Relaxed structures from a DFT study of one added water molecule (whole or as two hydroxyls) in amorphous In-Ga oxide (In:Ga = 3:1)

They can include metastable forms and reference structures, such as a clean host or a free molecule. Learned potentials proposed many of the starting structures, and made any amorphous part.

A periodic cell (Ga18In54O108), relaxed in r2SCAN:
180
Lattice="13.272 0 0 0 13.272 0 0 0 13.272" pbc="T T T"
O 8.737 7.106 0.039
O 11.428 2.523 0.245
O 5.889 2.436 0.254
O 8.687 4.536 0.258
O 3.828 5.231 0.343
O 1.176 6.636 0.28
O 9.093 9.634 0.339
O 5.225 12.942 0.282
O 3.233 2.328 0.534
O 3.748 10.493 0.657
In 12.13 0.463 0.784
O 5.99 7.294 0.798
In 9.455 11.556 0.968
O 11.398 5.469 1.136
Ga 7.49 6.103 1.108
Ga 12.657 10.519 1.112
In 6.998 0.745 1.232
In 12.883 3.803 1.207
In 12.65 7.251 1.254
In 9.658 2.809 1.382
O 6.412 10.332 1.375
In 4.791 3.773 1.522
O 0.432 9.084 1.545
O 0.041 12.146 1.626
O 0.191 1.713 1.821
O 1.648 4.09 1.751
Ga 9.249 8.531 1.786
O 6.553 4.759 2.013
In 2.42 6.015 2.013
In 4.996 8.89 1.957
In 4.242 12.101 1.979
O 11.037 10.629 2.058
O 10.882 7.797 2.267
O 10.681 1.059 2.41
In 2.16 2.003 2.366
O 3.201 7.942 2.52
O 8.04 2 2.645
O 8.476 6.872 2.602
O 8.403 12.318 2.628
Ga 10.291 5.972 2.673
O 2.785 0.011 2.866
O 5.816 0.051 2.887
O 9.49 4.309 2.925
O 4.001 2.753 3.149
O 0.568 6.681 3.104
O 12.181 3.816 3.151
O 8.417 9.392 3.283
In 6.973 11.005 3.395
O 3.942 5.382 3.467
O 4.86 10.731 3.522
In 0.956 12.484 3.546
In 7.6 3.907 3.602
In 1.453 8.655 3.597
In 12.175 1.856 3.724
O 5.954 8.034 3.74
O 2.019 10.658 3.84
In 9.1 0.503 3.925
In 11.223 10.414 4.048
Ga 7.751 7.85 4.212
In 5.166 1.378 4.332
O 0.788 1.285 4.425
In 13.004 5.158 4.415
O 10.934 6.103 4.474
Ga 3.628 3.984 4.689
In 4.462 6.989 4.723
O 12.542 11.963 4.703
O 6.123 3.239 4.866
O 1.69 4.354 4.922
O 13.009 9.194 4.91
O 10.784 1.034 5.105
In 3.567 11.373 5.114
O 7.962 6.063 5.186
O 10.291 9.119 5.298
O 9.864 11.759 5.257
O 7.59 0.899 5.366
O 2.609 7.719 5.446
O 3.461 2.341 5.586
Ga 9.661 5.349 5.619
O 9.168 3.586 5.74
O 7.181 11.042 5.691
O 4.678 13.105 5.729
O 12.376 3.439 5.949
In 11.615 7.749 5.992
O 7.914 8.573 5.994
In 1.142 2.604 6.087
Ga 8.981 10.218 6.098
O 1.651 11.829 6.139
Ga 11.348 12.635 6.073
O 3.972 5.169 6.22
O 13.142 6.321 6.223
Ga 0.299 10.505 6.155
In 1.955 5.867 6.518
In 7.392 2.774 6.585
O 5.527 7.337 6.567
O 4.261 10.094 6.563
In 6.594 12.851 6.62
In 10.646 2.366 6.771
In 6.165 9.355 6.814
Ga 7.118 6.418 6.868
O 10.474 6.083 7.11
O 12.14 11.2 7.15
In 3.938 1.428 7.406
O 6.651 4.638 7.447
In 2.971 8.753 7.417
O 11.514 0.55 7.518
O 6.05 1.553 7.63
O 1.043 9.534 7.601
O 1.755 1.467 7.709
O 1.122 4.253 7.717
In 12.365 4.91 7.742
Ga 4.826 4.705 7.852
O 9.372 10.621 7.933
O 11.372 8.525 7.993
In 1.497 12.682 7.976
O 8.865 1.746 8.097
O 2.008 7.024 8.246
O 7.917 6.943 8.429
O 3.56 12.883 8.423
O 3.912 3.254 8.472
O 11.009 3.538 8.46
Ga 11.214 10.37 8.568
O 6.624 12.46 8.669
O 6.516 9.755 8.807
In 9.996 7.085 9.003
In 0.173 8.127 8.95
In 10.378 0.375 9.217
O 4.893 5.851 9.299
O 3.87 8.672 9.335
In 2.025 3.322 9.379
O 12.305 6.323 9.359
In 7.195 1.286 9.46
In 8.051 11.114 9.477
O 11.041 11.773 9.843
O 0.884 12.37 9.838
In 4.794 12.405 9.916
In 9.684 3.675 9.994
O 0.355 2.246 10.092
In 6.892 5.995 10.062
In 3.106 6.795 10.087
O 12.412 9.625 10.084
Ga 5.427 9.138 10.163
O 7.666 3.187 10.351
O 8.605 13.117 10.362
O 9.061 5.714 10.498
O 9.855 8.544 10.648
O 2.072 5.009 10.727
O 5.695 0.768 10.819
O 10.389 1.708 10.835
O 1.106 7.586 10.814
In 1.5 0.711 11.024
O 6.392 7.847 11.095
In 12.765 11.554 11.145
O 2.907 2.316 11.165
O 4.796 10.698 11.202
O 11.296 4.471 11.268
In 13.25 5.795 11.271
O 7.501 10.437 11.329
In 12.209 2.551 11.546
Ga 11.467 8.867 11.524
O 3.191 12.828 11.643
O 6.201 5.262 11.97
O 3.713 7.581 12.016
In 8.193 8.601 11.973
O 1.55 10.335 12.041
O 13.064 0.263 12.128
Ga 9.21 0.431 12.071
O 11.848 7.239 12.342
Ga 3.17 11.091 12.286
In 4.399 1.268 12.389
In 7.287 3.473 12.381
O 0.319 4.024 12.499
In 10.167 5.738 12.523
In 2.399 3.921 12.617
Ga 5.018 6.503 12.724
In 1.818 8.396 12.66
O 11.989 10.267 12.655
In 6.317 11.28 12.808
O 10.559 12.808 12.992
O 8.52 1.831 13.081
O 7.918 12.605 13.161

A periodic cell (Ga18H2In54O109), relaxed in r2SCAN:
183
Lattice="13.272 0 0 0 13.272 0 0 0 13.272" pbc="T T T"
O 8.719 7.1 0.004
O 5.934 2.42 0.237
O 8.678 4.537 0.246
O 1.155 6.637 0.192
O 5.274 12.941 0.202
O 11.447 2.517 0.303
O 3.845 5.294 0.292
O 9.257 9.591 0.252
O 3.362 2.464 0.363
O 3.96 10.471 0.546
O 5.993 7.284 0.75
O 2.445 13.15 0.731
In 12.118 0.458 0.849
In 9.458 11.522 0.922
H 1.603 12.682 0.953
O 11.392 5.466 1.097
Ga 7.476 6.091 1.081
Ga 12.706 10.542 1.108
In 7.009 0.725 1.201
In 12.913 3.813 1.184
In 12.639 7.257 1.207
O 6.596 10.189 1.299
In 9.656 2.807 1.381
In 4.786 3.799 1.465
O 1.676 4.093 1.542
O 0.432 9.076 1.525
Ga 9.239 8.502 1.723
O 0.126 12.168 1.653
O 0.222 1.7 1.906
In 2.417 6.022 1.938
In 5.009 8.909 1.893
In 4.105 12.185 1.876
In 2.263 1.74 2.01
O 6.54 4.755 1.998
O 11.092 10.722 2.036
O 10.883 7.8 2.242
O 10.707 1.041 2.426
O 3.207 7.938 2.477
O 8.078 1.954 2.615
Ga 10.281 5.962 2.64
O 8.474 6.864 2.556
O 8.399 12.303 2.582
O 5.766 0.064 2.804
O 9.463 4.304 2.918
O 3.853 2.743 3.025
O 0.568 6.658 3.04
O 12.168 3.832 3.108
O 8.467 9.382 3.249
In 6.961 10.976 3.306
O 2.96 0.002 3.387
O 3.916 5.357 3.401
O 4.848 10.744 3.364
In 7.561 3.823 3.551
In 1.446 8.639 3.567
O 5.957 8.042 3.693
In 0.962 12.515 3.734
In 12.16 1.898 3.759
O 1.992 10.642 3.779
In 9.128 0.447 3.908
In 11.172 10.358 4.009
In 4.861 1.285 4.21
Ga 7.754 7.848 4.168
In 12.981 5.171 4.381
O 10.921 6.103 4.443
Ga 3.534 3.958 4.597
In 4.451 6.978 4.646
O 0.575 1.143 4.661
O 12.511 11.852 4.73
O 6.051 3.097 4.753
O 1.638 4.343 4.886
O 12.991 9.143 4.898
In 3.576 11.414 4.987
O 10.786 1.006 5.112
O 7.958 6.073 5.139
O 9.858 11.738 5.236
O 10.266 9.094 5.299
O 7.783 0.881 5.448
O 2.59 7.691 5.385
O 3.369 2.331 5.553
Ga 9.64 5.341 5.574
O 7.161 11.027 5.614
O 9.149 3.583 5.718
O 4.705 13.095 5.738
O 12.343 3.454 5.917
In 11.602 7.732 5.971
O 7.88 8.562 5.964
In 1.12 2.586 6.088
O 3.945 5.139 6.141
Ga 8.949 10.21 6.064
Ga 0.246 10.496 6.124
O 1.624 11.815 6.095
Ga 11.344 12.625 6.067
O 13.135 6.311 6.197
O 4.226 10.082 6.43
In 7.339 2.761 6.479
In 1.947 5.853 6.474
O 5.496 7.328 6.508
In 6.636 12.858 6.55
In 10.614 2.362 6.743
Ga 7.108 6.444 6.809
In 6.122 9.362 6.751
O 10.458 6.052 7.085
O 12.126 11.205 7.178
O 6.642 4.637 7.336
In 2.945 8.759 7.331
In 3.944 1.387 7.352
O 11.516 0.556 7.532
O 6.055 1.549 7.579
O 1.029 9.556 7.581
O 1.118 4.227 7.699
In 12.352 4.914 7.702
O 1.733 1.464 7.759
Ga 4.83 4.704 7.758
O 9.344 10.603 7.898
O 11.362 8.509 7.973
In 1.504 12.638 7.956
O 8.887 1.806 8.132
O 1.984 7.028 8.185
O 3.557 12.829 8.341
O 3.962 3.229 8.402
O 7.9 6.923 8.389
O 11.095 3.471 8.466
Ga 11.172 10.351 8.55
O 6.65 12.463 8.604
O 6.499 9.757 8.748
In 0.153 8.143 8.919
In 9.976 7.079 8.972
In 10.281 0.365 9.164
H 13.095 1.926 9.165
O 4.884 5.825 9.229
O 3.869 8.663 9.239
In 2.107 3.321 9.321
O 12.296 6.314 9.327
In 7.177 1.327 9.409
In 8.036 11.103 9.451
O 10.918 11.758 9.828
In 4.832 12.379 9.824
O 0.738 12.477 9.81
In 9.678 3.656 9.925
O 0.243 2.269 9.967
In 6.886 5.96 10.015
In 3.104 6.797 10.003
Ga 5.417 9.113 10.1
O 12.385 9.658 10.061
O 7.656 3.224 10.315
O 8.547 13.135 10.35
O 9.064 5.707 10.451
O 9.855 8.544 10.61
O 5.642 0.83 10.696
O 2.072 5.003 10.663
O 10.386 1.678 10.803
O 1.096 7.582 10.755
O 6.39 7.829 11.041
In 1.541 0.615 11.112
O 2.765 2.282 11.097
O 4.842 10.669 11.121
In 12.618 11.63 11.11
In 13.224 5.795 11.228
O 11.255 4.44 11.25
O 7.536 10.438 11.316
O 3.297 12.772 11.414
Ga 11.451 8.889 11.515
In 12.131 2.522 11.595
O 6.198 5.246 11.921
O 3.719 7.582 11.921
In 8.191 8.594 11.937
Ga 9.204 0.403 12.052
O 13.028 0.389 12.124
O 1.611 10.359 12.065
Ga 3.241 11.104 12.239
In 4.426 1.24 12.319
O 11.831 7.245 12.302
In 7.301 3.462 12.354
O 0.288 3.961 12.391
In 10.146 5.735 12.486
In 2.38 4.013 12.58
In 1.832 8.395 12.581
O 12.046 10.29 12.636
Ga 5.039 6.528 12.65
In 6.304 11.227 12.804
O 10.596 12.796 12.961
O 8.559 1.827 13.05
O 7.939 12.578 13.13

A periodic cell (Ga18H2In54O109), relaxed in HSE06:
183
Lattice="13.272 0 0 0 13.272 0 0 0 13.272" pbc="T T T"
O 8.715 7.116 0
O 5.922 2.435 0.186
O 8.678 4.548 0.228
O 1.183 6.721 0.235
O 5.277 12.939 0.155
O 11.46 2.517 0.303
O 3.841 5.268 0.289
O 9.243 9.61 0.277
O 3.349 2.44 0.354
O 4.005 10.493 0.553
O 2.444 13.106 0.722
O 5.975 7.266 0.751
In 12.128 0.463 0.853
In 9.446 11.533 0.962
H 1.607 12.649 0.965
O 11.409 5.464 1.099
Ga 7.47 6.087 1.071
Ga 12.676 10.556 1.142
In 6.985 0.753 1.167
In 12.914 3.817 1.188
In 12.651 7.267 1.232
O 6.592 10.175 1.306
In 9.664 2.791 1.357
In 4.768 3.77 1.444
O 1.667 4.137 1.493
Ga 9.228 8.481 1.716
O 0.345 9.1 1.661
O 0.112 12.178 1.677
O 0.237 1.715 1.887
In 2.416 6.043 1.946
In 5.008 8.909 1.894
In 4.129 12.209 1.87
In 2.266 1.703 1.993
O 6.523 4.726 1.958
O 11.069 10.739 2.076
O 10.862 7.769 2.218
O 10.719 1.047 2.425
O 8.46 6.836 2.549
O 3.205 7.962 2.49
O 8.094 1.931 2.577
Ga 10.274 5.944 2.633
O 8.375 12.28 2.627
O 5.694 0.187 2.727
O 9.457 4.279 2.89
O 3.808 2.778 3.017
O 12.193 3.82 3.118
O 0.575 6.653 3.057
O 8.458 9.34 3.247
In 6.986 10.911 3.325
O 2.934 0.02 3.358
O 3.885 5.389 3.424
O 4.878 10.799 3.37
In 7.556 3.788 3.486
In 1.434 8.654 3.581
O 5.944 8.049 3.697
In 12.159 1.891 3.756
O 2.005 10.65 3.829
In 0.969 12.51 3.753
In 9.129 0.446 3.901
In 11.201 10.364 4.042
In 4.82 1.312 4.2
Ga 7.742 7.829 4.176
In 12.973 5.176 4.381
O 10.914 6.084 4.435
Ga 3.493 3.979 4.594
O 0.566 1.146 4.659
O 6.079 3.079 4.71
In 4.435 6.997 4.654
O 12.527 11.856 4.753
O 1.613 4.339 4.907
O 12.997 9.15 4.934
In 3.595 11.404 5.003
O 10.782 1.004 5.106
O 7.972 6.09 5.152
O 10.28 9.094 5.306
O 9.873 11.724 5.253
O 7.792 0.874 5.437
O 2.585 7.69 5.402
O 3.377 2.345 5.55
Ga 9.641 5.34 5.581
O 7.163 11.036 5.628
O 9.155 3.586 5.74
O 4.707 13.102 5.711
O 12.335 3.442 5.937
In 11.6 7.731 5.987
O 7.878 8.587 5.953
In 1.099 2.585 6.091
Ga 8.957 10.208 6.077
O 1.634 11.806 6.144
Ga 11.345 12.624 6.077
O 3.919 5.138 6.153
O 13.122 6.302 6.195
Ga 0.253 10.498 6.16
In 7.336 2.754 6.437
O 4.231 10.054 6.423
In 1.931 5.851 6.481
O 5.511 7.326 6.49
In 6.631 12.869 6.533
In 10.603 2.35 6.747
Ga 7.096 6.415 6.806
In 6.13 9.355 6.753
O 10.463 6.066 7.081
O 12.115 11.195 7.186
In 3.952 1.409 7.347
O 6.624 4.615 7.293
In 2.94 8.756 7.339
O 11.499 0.553 7.533
O 6.06 1.561 7.557
O 1.029 9.531 7.6
O 1.735 1.474 7.748
O 1.103 4.225 7.711
In 12.341 4.902 7.694
Ga 4.828 4.692 7.75
O 9.337 10.591 7.922
O 11.36 8.502 7.992
In 1.533 12.663 7.977
O 8.89 1.755 8.12
O 1.99 7.02 8.182
O 3.578 12.86 8.337
O 3.947 3.231 8.406
O 7.904 6.902 8.373
O 11.057 3.49 8.454
Ga 11.168 10.349 8.559
O 6.649 12.479 8.591
O 6.486 9.776 8.74
In 0.15 8.132 8.923
In 9.972 7.077 8.971
In 10.277 0.367 9.17
H 13.091 1.909 9.185
O 4.91 5.816 9.215
O 3.879 8.639 9.232
In 2.097 3.314 9.324
O 12.303 6.3 9.317
In 7.187 1.328 9.39
In 8.011 11.117 9.444
O 10.936 11.769 9.826
In 4.837 12.399 9.823
O 0.752 12.478 9.818
In 9.684 3.666 9.939
O 0.235 2.263 9.979
In 6.893 6.012 10.022
In 3.124 6.76 9.97
Ga 5.415 9.124 10.094
O 12.396 9.656 10.07
O 7.689 3.197 10.318
O 9.066 5.716 10.443
O 8.548 13.136 10.358
O 9.883 8.528 10.63
O 5.627 0.86 10.656
O 2.086 4.987 10.664
O 1.099 7.544 10.735
O 10.403 1.674 10.801
O 6.437 7.872 11.018
In 1.534 0.604 11.134
O 2.739 2.273 11.101
O 4.858 10.688 11.106
In 12.611 11.635 11.101
In 13.21 5.785 11.203
O 11.234 4.441 11.262
O 7.556 10.464 11.322
O 3.296 12.777 11.406
Ga 11.481 8.883 11.524
In 12.125 2.533 11.598
O 6.211 5.258 11.9
O 3.746 7.534 11.878
In 8.221 8.625 11.934
Ga 9.203 0.398 12.061
O 13.024 0.369 12.127
O 1.675 10.32 12.071
In 4.427 1.245 12.29
In 7.309 3.476 12.336
O 11.851 7.236 12.306
Ga 3.271 11.122 12.255
O 0.273 3.988 12.379
In 10.15 5.752 12.495
In 1.884 8.364 12.504
In 2.361 4.003 12.585
O 12.082 10.292 12.642
Ga 5.03 6.487 12.664
In 6.322 11.223 12.819
O 8.556 1.838 13.035
O 10.581 12.805 13.001
O 7.939 12.588 13.163

A periodic cell (Ga18In54O108), relaxed in HSE06:
180
Lattice="13.272 0 0 0 13.272 0 0 0 13.272" pbc="T T T"
O 8.726 7.116 0.032
O 5.89 2.442 0.216
O 11.442 2.526 0.238
O 8.689 4.545 0.242
O 3.819 5.212 0.342
O 1.199 6.708 0.323
O 5.239 12.944 0.258
O 9.098 9.644 0.355
O 3.246 2.333 0.517
O 3.803 10.537 0.67
In 12.132 0.465 0.784
O 5.965 7.273 0.804
In 9.439 11.562 1.003
O 11.411 5.473 1.135
Ga 7.48 6.098 1.1
Ga 12.627 10.533 1.142
In 6.985 0.769 1.215
In 12.879 3.815 1.205
In 12.657 7.265 1.276
In 9.669 2.795 1.359
O 6.43 10.3 1.378
In 4.783 3.747 1.492
O 1.643 4.108 1.71
O 0.344 9.109 1.682
O 0.018 12.158 1.65
O 0.191 1.728 1.808
Ga 9.234 8.51 1.778
O 6.54 4.73 1.984
In 2.414 6.031 2.029
In 4.991 8.894 1.958
In 4.261 12.147 1.983
O 11.017 10.654 2.095
O 10.86 7.774 2.244
In 2.152 2.012 2.319
O 10.694 1.062 2.405
O 3.194 7.97 2.526
O 8.072 1.974 2.614
O 8.459 6.848 2.594
Ga 10.283 5.959 2.665
O 8.373 12.3 2.664
O 2.762 0.031 2.826
O 5.757 0.179 2.84
O 9.487 4.29 2.897
O 3.946 2.809 3.139
O 0.575 6.674 3.118
O 12.205 3.812 3.155
O 8.415 9.352 3.283
In 6.994 10.941 3.41
In 7.603 3.859 3.543
O 3.904 5.425 3.499
O 4.888 10.795 3.522
In 0.962 12.486 3.545
In 1.441 8.677 3.602
In 12.175 1.856 3.715
O 5.939 8.051 3.749
In 9.113 0.493 3.92
O 2.032 10.678 3.872
In 11.254 10.409 4.073
Ga 7.738 7.832 4.22
In 5.079 1.411 4.321
O 0.767 1.275 4.434
In 12.992 5.167 4.414
O 10.927 6.09 4.465
Ga 3.571 4.014 4.689
In 4.447 7.014 4.738
O 12.574 11.946 4.731
O 6.167 3.189 4.824
O 1.66 4.345 4.944
O 13.02 9.193 4.943
O 10.8 1.028 5.093
In 3.584 11.365 5.132
O 7.974 6.081 5.199
O 10.31 9.118 5.309
O 9.889 11.741 5.26
O 7.679 0.882 5.407
O 2.602 7.715 5.465
O 3.479 2.355 5.582
Ga 9.661 5.353 5.621
O 7.182 11.049 5.697
O 4.682 13.11 5.716
O 9.181 3.592 5.755
O 12.368 3.432 5.963
In 11.614 7.749 6.012
O 7.914 8.6 5.983
In 1.109 2.596 6.09
Ga 8.991 10.219 6.103
Ga 11.354 12.632 6.075
O 3.945 5.165 6.236
O 13.129 6.311 6.221
Ga 0.303 10.51 6.183
O 1.68 11.799 6.2
In 1.938 5.864 6.529
O 4.268 10.053 6.544
In 7.404 2.756 6.553
O 5.545 7.332 6.551
In 6.6 12.865 6.596
In 10.638 2.359 6.766
In 6.175 9.347 6.818
Ga 7.105 6.384 6.867
O 10.477 6.095 7.107
O 12.134 11.197 7.163
In 3.945 1.443 7.405
O 6.633 4.608 7.4
In 2.958 8.752 7.422
O 11.473 0.546 7.517
O 6.054 1.561 7.61
O 1.035 9.51 7.618
O 1.759 1.465 7.689
O 1.105 4.246 7.728
In 12.354 4.902 7.734
Ga 4.825 4.684 7.845
O 9.361 10.615 7.949
O 11.364 8.521 8.012
In 1.531 12.691 8.003
O 8.864 1.748 8.111
O 2.01 7.018 8.242
O 10.991 3.547 8.448
O 7.917 6.916 8.418
O 3.579 12.91 8.435
O 3.895 3.249 8.478
Ga 11.205 10.371 8.572
O 6.628 12.476 8.65
O 6.501 9.775 8.802
In 9.987 7.082 9.001
In 0.165 8.122 8.955
In 10.361 0.382 9.22
O 4.918 5.831 9.288
O 12.309 6.314 9.345
O 3.88 8.645 9.322
In 7.195 1.296 9.444
In 2.012 3.309 9.382
In 8.029 11.129 9.471
O 11.038 11.782 9.839
O 0.881 12.376 9.849
In 4.813 12.413 9.912
In 9.683 3.674 9.987
In 3.123 6.754 10.047
O 0.359 2.237 10.124
In 6.899 6.032 10.075
O 12.416 9.628 10.092
Ga 5.423 9.139 10.155
O 7.686 3.173 10.358
O 8.6 13.127 10.368
O 9.063 5.713 10.486
O 2.078 4.992 10.718
O 9.877 8.523 10.666
O 5.683 0.789 10.787
O 10.403 1.708 10.83
O 1.105 7.544 10.789
In 1.491 0.699 11.052
O 6.436 7.883 11.074
In 12.733 11.569 11.133
O 2.886 2.304 11.177
In 13.23 5.785 11.242
O 4.814 10.71 11.189
O 11.278 4.476 11.27
O 7.525 10.467 11.339
In 12.197 2.573 11.543
Ga 11.49 8.861 11.534
O 3.19 12.827 11.649
O 6.211 5.269 11.961
O 3.738 7.528 11.965
In 8.218 8.631 11.972
O 13.067 0.229 12.143
Ga 9.205 0.422 12.079
O 1.619 10.285 12.054
O 11.864 7.231 12.343
Ga 3.203 11.095 12.3
In 4.402 1.264 12.367
In 7.298 3.482 12.369
O 0.31 4.056 12.492
In 10.165 5.753 12.524
In 2.385 3.919 12.611
In 1.866 8.351 12.578
Ga 5.008 6.464 12.739
O 12.029 10.262 12.661
In 6.332 11.274 12.831
O 10.543 12.809 13.023
O 8.523 1.839 13.068
O 7.917 12.614 13.192

A periodic cell (Ga18H2In54O109), relaxed in r2SCAN:
183
Lattice="13.272 0 0 0 13.272 0 0 0 13.272" pbc="T T T"
O 8.992 4.293 0.082
O 11.531 2.451 0.211
O 5.219 12.989 0.239
O 5.955 2.444 0.298
O 3.871 5.286 0.305
O 1.243 6.63 0.259
O 3.273 2.402 0.436
O 9.049 9.537 0.393
O 3.742 10.5 0.632
In 12.145 0.415 0.768
O 5.921 7.459 0.768
In 9.396 11.515 0.91
O 11.473 5.437 1.103
Ga 12.561 10.426 1.126
In 7.027 0.728 1.201
In 12.965 3.756 1.172
Ga 7.4 6.389 1.21
In 12.713 7.193 1.222
In 9.733 2.768 1.357
O 6.384 10.429 1.386
In 4.836 3.818 1.474
O 0.415 9.06 1.554
O 13.139 12.05 1.716
O 0.248 1.631 1.826
O 1.671 4.079 1.842
O 6.643 4.844 1.884
In 4.26 12.131 1.929
In 2.466 6.004 1.98
Ga 9.445 8.754 1.995
In 4.95 8.994 1.985
O 10.894 10.431 2.08
O 10.957 7.745 2.244
In 2.231 2.016 2.271
O 10.708 1.066 2.398
O 8.053 2.024 2.635
Ga 10.322 5.972 2.606
O 8.521 7.031 2.597
O 3.222 7.935 2.567
O 8.433 12.364 2.58
O 2.768 0.014 2.777
O 5.861 0.006 2.879
O 9.48 4.356 2.856
O 4.078 2.731 3.096
O 12.184 3.776 3.097
O 0.608 6.664 3.081
O 4.014 5.362 3.431
O 8.407 9.514 3.376
In 6.949 11.119 3.393
In 7.606 3.943 3.53
O 4.832 10.751 3.504
In 0.958 12.497 3.514
In 1.444 8.656 3.576
In 12.204 1.835 3.72
O 5.966 8.039 3.695
O 2.007 10.668 3.826
In 9.101 0.545 3.897
In 11.257 10.477 4.087
Ga 7.748 7.909 4.214
In 5.255 1.384 4.314
In 13.022 5.131 4.348
O 10.953 6.088 4.423
O 0.784 1.239 4.461
Ga 3.674 3.972 4.651
In 4.46 7.009 4.67
O 12.543 12.012 4.697
O 6.147 3.286 4.823
O 1.722 4.346 4.881
O 13.013 9.212 4.895
O 10.771 1.038 5.093
O 7.965 6.079 5.144
In 3.558 11.388 5.1
O 7.536 0.906 5.317
O 10.291 9.115 5.252
O 9.862 11.771 5.26
O 2.61 7.708 5.421
O 3.505 2.347 5.569
Ga 9.664 5.346 5.551
O 9.175 3.583 5.691
O 7.17 11.053 5.679
O 4.688 13.114 5.696
O 12.379 3.425 5.892
In 11.614 7.735 5.936
In 1.158 2.604 6.036
O 7.911 8.579 6.001
Ga 8.976 10.218 6.065
O 1.652 11.829 6.128
Ga 11.345 12.652 6.072
O 3.976 5.146 6.213
O 13.148 6.308 6.162
Ga 0.31 10.503 6.157
In 1.957 5.848 6.469
O 5.524 7.338 6.523
O 4.256 10.096 6.537
In 7.405 2.79 6.556
In 6.589 12.852 6.617
In 10.645 2.368 6.75
Ga 7.119 6.424 6.826
In 6.156 9.36 6.806
O 10.471 6.081 7.047
O 12.128 11.189 7.12
In 3.966 1.446 7.396
O 6.658 4.643 7.425
In 2.969 8.738 7.371
O 11.528 0.557 7.509
O 6.069 1.566 7.614
O 1.046 9.522 7.584
O 1.776 1.485 7.688
O 1.107 4.223 7.659
In 12.353 4.909 7.669
Ga 4.83 4.698 7.832
O 11.369 8.52 7.946
O 9.361 10.605 7.912
In 1.514 12.692 7.955
O 8.869 1.752 8.069
O 2.002 7.005 8.19
O 11.009 3.544 8.42
O 7.924 6.971 8.381
O 3.578 12.883 8.373
Ga 11.201 10.352 8.533
O 3.934 3.253 8.561
O 6.625 12.443 8.655
O 6.503 9.737 8.802
In 0.169 8.103 8.903
In 10.013 7.067 8.952
In 10.435 0.354 9.226
In 1.89 3.178 9.297
O 4.933 5.823 9.301
O 12.297 6.316 9.287
O 3.866 8.637 9.279
In 7.222 1.264 9.445
In 8.046 11.085 9.471
O 11.062 11.731 9.827
O 0.881 12.253 9.781
In 4.772 12.383 9.894
O 0.209 2.085 10.005
In 9.691 3.641 9.966
In 6.959 6.025 10.023
In 3.099 6.751 10.01
Ga 5.402 9.109 10.141
O 12.394 9.555 10.075
H 4.482 3.454 10.306
O 8.636 13.082 10.324
O 7.68 3.149 10.373
O 9.099 5.674 10.405
O 2.029 4.952 10.57
O 9.827 8.485 10.649
O 5.71 0.724 10.779
O 10.388 1.688 10.838
O 1.106 7.534 10.76
In 1.424 0.575 11.007
O 2.714 2.149 11.056
O 6.353 7.824 11.097
In 12.783 11.433 11.137
O 11.368 4.475 11.193
In 13.25 5.74 11.191
O 4.784 10.659 11.173
O 4.651 3.574 11.271
O 7.506 10.395 11.33
H 5.285 4.351 11.419
In 12.22 2.569 11.52
Ga 11.442 8.796 11.504
O 3.212 12.788 11.598
O 3.704 7.571 11.922
Ga 9.217 0.377 12.047
O 6.271 5.305 11.963
In 8.176 8.562 12.003
O 1.537 10.305 12.008
O 13.094 0.039 12.167
In 4.427 1.337 12.297
O 11.873 7.183 12.307
Ga 3.156 11.073 12.255
In 7.386 3.444 12.427
In 2.532 3.928 12.414
O 0.417 3.998 12.467
In 10.21 5.71 12.481
In 1.819 8.361 12.578
Ga 5.061 6.594 12.663
O 11.939 10.178 12.663
In 6.273 11.277 12.768
O 10.552 12.753 12.994
O 8.531 1.714 13.116
O 7.898 12.543 13.099
O 8.597 6.902 13.156
